Relaxed surfaces of Mg2CuNb2O8 (C2/c)

Miller indices refer to the conventional cell with roughly a = 18.8 Å, b = 5.8 Å, c = 5.2 Å, beta = 90.7°. A slab's termination, or an adsorbate's site, needn't be the most stable one. Unless it was free, the lattice is the bulk crystal's, which may come from another functional.

A (100) slab (4 Cu, 8 Mg, 8 Nb and 32 O atoms), relaxed in r2SCAN:
52
Lattice="5.2073 0 0 0 5.8291 0 0 0 33.616" pbc="T T F"
Cu 4.296 4.468 8.23
O 3.429 0.325 8.41
O 0.13 2.683 8.53
O 2.869 3.264 8.503
O 0.755 5.271 8.575
Nb 3.938 1.71 9.42
Nb 1.408 3.93 9.595
O 2.554 2.2 10.796
O 4.839 0.848 10.914
O 0.024 3.575 11.017
O 2.279 4.969 10.987
Mg 1.482 0.806 11.699
Mg 4.11 5.049 11.771
Mg 4.19 2.145 12.393
Mg 1.556 3.767 12.537
O 0.84 2.065 13.196
O 3.439 3.77 13.223
O 3.094 0.641 13.29
O 0.474 5.247 13.321
Nb 1.62 1.031 14.634
Nb 4.216 4.832 14.668
O 5.109 0.659 15.543
O 2.498 5.201 15.536
O 2.367 2.333 15.636
O 4.983 3.53 15.648
Cu 4.419 2.023 16.807
Cu 1.801 3.812 16.806
O 1.237 2.305 17.965
O 3.853 3.502 17.977
O 3.722 0.634 18.076
O 1.111 5.176 18.07
Nb 2.004 1.003 18.945
Nb 4.599 4.804 18.979
O 0.538 0.587 20.292
O 3.126 5.193 20.323
O 2.781 2.064 20.39
O 0.173 3.769 20.417
Mg 4.664 2.067 21.077
Mg 2.03 3.689 21.219
Mg 2.11 0.785 21.843
Mg 4.738 5.027 21.914
O 3.941 0.865 22.626
O 0.989 2.259 22.597
O 1.38 4.986 22.698
O 3.666 3.633 22.816
Nb 4.811 1.902 24.019
Nb 2.281 4.122 24.192
O 0.257 0.56 25.039
O 3.35 2.568 25.11
O 0.882 3.148 25.085
O 2.789 5.507 25.201
Cu 1.923 1.365 25.384

A (100) slab (4 Cu, 8 Mg, 8 Nb and 32 O atoms), relaxed in r2SCAN:
52
Lattice="5.2073 0 0 0 5.8291 0 0 0 32.7951" pbc="T T F"
O 2.79 0.838 8.141
O 0.185 4.985 8.14
O 0.001 2.299 8.341
O 2.605 3.524 8.341
Mg 0.996 0.747 8.901
Mg 3.599 5.076 8.903
Nb 3.569 2.031 9.315
Nb 0.965 3.793 9.314
O 4.384 0.604 10.325
O 1.779 5.22 10.324
O 1.814 2.127 10.379
O 4.418 3.696 10.38
Cu 1.341 0.824 11.713
Cu 3.945 5 11.713
O 3.37 0.636 12.819
O 0.767 5.188 12.819
O 0.643 2.243 12.983
O 3.246 3.582 12.982
Nb 4.118 1.925 13.847
Nb 1.514 3.9 13.847
O 2.634 2.304 15.181
O 0.03 3.522 15.181
O 4.851 0.842 15.291
O 2.247 4.984 15.291
Mg 1.521 0.839 15.985
Mg 4.124 4.987 15.986
Mg 4.193 2.072 16.809
Mg 1.589 3.754 16.81
O 0.864 2.069 17.504
O 3.467 3.756 17.504
O 3.081 0.607 17.614
O 0.477 5.218 17.615
Nb 1.597 0.985 18.948
Nb 4.2 4.84 18.948
O 5.071 0.667 19.813
O 2.467 5.158 19.813
O 2.344 2.274 19.976
O 4.948 3.55 19.976
Cu 4.373 2.086 21.082
Cu 1.769 3.738 21.082
O 3.9 0.782 22.416
O 1.296 5.042 22.416
O 1.332 2.306 22.471
O 3.934 3.518 22.47
Nb 2.145 0.878 23.481
Nb 4.748 4.945 23.48
Mg 4.719 2.161 23.892
Mg 2.114 3.662 23.894
O 0.506 0.609 24.455
O 3.109 5.213 24.454
O 2.925 2.071 24.655
O 0.32 3.753 24.654

A (001) slab (4 Cu, 8 Mg, 8 Nb and 32 O atoms), relaxed in r2SCAN:
52
Lattice="5.8291 0 0 -2.9146 9.4316 0 0 0 24.8496" pbc="T T F"
O -0.629 6.559 7.404
O 2.816 2.395 7.497
O 1.918 5.352 7.834
O -0.147 1.606 7.9
Mg 1.188 3.424 8.142
Mg 3.819 5.566 8.344
O 2.083 8.235 8.304
Nb 0.874 6.828 8.39
Cu 0.603 0.04 8.704
Nb 4.125 2.281 8.714
O -0.804 3.963 8.957
O -0.866 8.4 9.394
O 2.369 3.545 9.798
O 0.589 6.202 10.19
O 3.729 6.049 10.3
O 0.624 1.314 10.425
O 3.621 1.396 10.363
Mg -0.805 4.631 11.016
Mg 2.128 5.277 11.117
Nb -1.083 7.553 11.059
Cu 4.91 0.239 11.178
Nb 1.893 2.382 11.258
O -2.465 8.496 11.802
O 0.819 3.85 11.885
O 0.56 8.484 11.897
O 3.578 3.758 12.213
O -0.669 6.245 12.634
O -0.455 1.506 13.045
O 2.349 1.518 12.95
O 2.09 6.153 12.961
Nb 1.017 7.62 13.589
Cu 0.914 0.332 13.669
Mg 0.781 4.726 13.73
Nb 3.992 2.449 13.788
Mg 3.714 5.372 13.83
O 2.285 8.689 14.422
O -0.819 3.953 14.547
O -0.712 8.606 14.484
O 2.32 3.801 14.656
O 0.54 6.458 15.049
O 3.776 1.602 15.452
O 3.713 6.039 15.889
Cu 5.221 0.531 16.143
Nb -1.216 7.721 16.133
O 0.826 1.767 16.543
Nb 2.035 3.174 16.456
Mg -0.91 4.437 16.503
Mg 1.721 6.578 16.705
O 3.056 8.396 16.947
O 0.99 4.651 17.013
O 3.537 3.443 17.443
O 0.092 7.607 17.35

A (100) slab (12 Cu, 24 Mg, 24 Nb and 96 O atoms), relaxed in r2SCAN:
156
Lattice="7.8163 0 0 2.5911 11.6503 0 0 0 33.616" pbc="T T F"
Cu 2.702 5.146 8.112
Cu 0.505 1.857 8.152
O 4.509 4.676 8.203
Cu 6.65 9.086 8.173
O 1.871 0.664 8.279
O 8.51 8.753 8.333
O 7.047 0.421 8.418
O 1.836 3.401 8.411
O 4.624 9.494 8.411
O 7.129 3.276 8.524
O 8.686 5.799 8.53
O 3.09 6.994 8.53
O 6.077 7.292 8.51
O 6.797 10.892 8.604
O 4.685 1.886 8.721
Nb 5.332 3.507 9.292
Nb 9.092 7.48 9.443
Nb 4.605 7.77 9.439
Nb 5.599 0.291 9.464
Nb 4.924 11.114 9.499
Nb 8.545 4.172 9.742
O 6.784 4.402 10.724
O 2.575 8.227 10.737
O 3.475 0.362 10.883
O 6.127 1.539 10.943
O 4.257 3.595 10.929
O 7.808 7.464 10.899
O 5.264 9.19 10.861
O 8.369 10.542 10.877
O 3.516 11.329 10.86
O 1.25 2.797 11.019
O 1.702 5.391 10.988
O 4.782 6.584 10.96
Mg 3.05 2.169 11.601
Mg 7.112 9.16 11.635
Mg 2.251 9.978 11.627
Mg 7.953 1.302 11.729
Mg 3.561 5.214 11.74
Mg 6.528 6.123 11.724
Mg 5.705 3.21 12.334
Mg 5.217 0.207 12.392
Mg 9.183 7.082 12.42
Mg 4.362 7.981 12.421
Mg 4.86 11.016 12.446
Mg 0.908 4.031 12.672
O 4.428 1.86 13.145
O 3.583 9.634 13.138
O 6.599 10.424 13.149
O 1.86 1.175 13.247
O 7.4 2.674 13.202
O 7.912 5.728 13.182
O 3.112 6.574 13.193
O 8.834 8.904 13.234
O 7.052 0.034 13.269
O 2.733 3.928 13.328
O 5.353 5.021 13.29
O 6.176 7.769 13.27
Nb 7.709 1.391 14.632
Nb 3.169 2.003 14.593
Nb 3.4 5.299 14.648
Nb 6.618 5.852 14.631
Nb 6.856 9.144 14.59
Nb 2.275 9.747 14.58
O 1.322 2.439 15.487
O 4.031 3.517 15.525
O 4.816 6.325 15.53
O 7.506 7.387 15.497
O 8.275 10.186 15.476
O 3.15 11.274 15.488
O 3.62 0.561 15.583
O 6.239 1.68 15.633
O 7.1 4.427 15.625
O 1.906 5.578 15.619
O 2.758 8.329 15.586
O 5.385 9.466 15.58
Cu 4.633 10.891 16.747
Cu 7.702 11.638 16.741
Cu 5.505 3.114 16.798
Cu 8.575 3.861 16.792
Cu 8.975 6.983 16.77
Cu 4.232 7.769 16.77
O 4.377 1.421 17.907
O 3.485 9.173 17.921
O 6.107 10.324 17.914
O 6.996 2.54 17.956
O 7.822 5.285 17.959
O 2.632 6.422 17.954
O 5.701 7.365 18.043
O 8.391 8.427 18.01
O 9.176 11.235 18.015
O 1.477 0.662 18.052
O 2.241 3.478 18.052
O 4.932 4.566 18.064
Nb 7.447 1.099 18.947
Nb 2.907 1.71 18.907
Nb 6.351 5.607 18.949
Nb 6.589 8.899 18.908
Nb 9.807 9.452 18.891
Nb 3.115 5.004 18.959
O 7.854 9.731 20.249
O 2.657 10.823 20.211
O 3.215 0.427 20.338
O 0.939 1.926 20.293
O 3.564 3.068 20.27
O 4.373 5.848 20.306
O 7.031 6.982 20.27
O 2.278 8.178 20.347
O 6.188 1.242 20.395
O 6.608 4.327 20.391
O 1.807 5.118 20.402
O 5.295 9.024 20.357
Mg 4.483 10.721 20.868
Mg 5.399 2.894 21.147
Mg 8.347 3.736 21.093
Mg 8.845 6.771 21.119
Mg 4.024 7.67 21.12
Mg 7.502 11.542 21.205
Mg 2.663 1.8 21.811
Mg 6.679 8.629 21.816
Mg 9.646 9.538 21.8
Mg 7.566 0.933 21.938
Mg 3.14 4.774 21.913
Mg 6.095 5.592 21.905
O 1.549 0.305 22.521
O 4.489 1.563 22.596
O 5.399 7.288 22.641
O 8.425 8.168 22.58
O 3.689 9.362 22.551
O 8.95 11.157 22.611
O 7.14 2.739 22.656
O 1.874 3.423 22.68
O 4.838 4.21 22.662
O 7.943 5.563 22.679
O 2.816 6.525 22.803
O 6.423 10.35 22.816
Nb 4.662 10.58 23.798
Nb 8.283 3.638 24.04
Nb 5.018 2.811 24.075
Nb 8.602 6.982 24.101
Nb 4.115 7.272 24.097
Nb 7.875 11.245 24.248
O 5.931 1.216 24.819
O 6.41 3.86 24.936
O 7.13 7.46 25.031
O 2.3 7.758 25.01
O 4.521 8.954 25.009
O 6.078 11.477 25.015
O 3.569 2.681 25.122
O 8.583 5.259 25.129
O 3.555 11.352 25.129
O 4.697 5.999 25.207
O 0.929 2.438 25.261
O 8.698 10.076 25.336
Cu 2.295 1.245 25.388
Cu 6.557 5.666 25.367
Cu 2.688 9.607 25.428
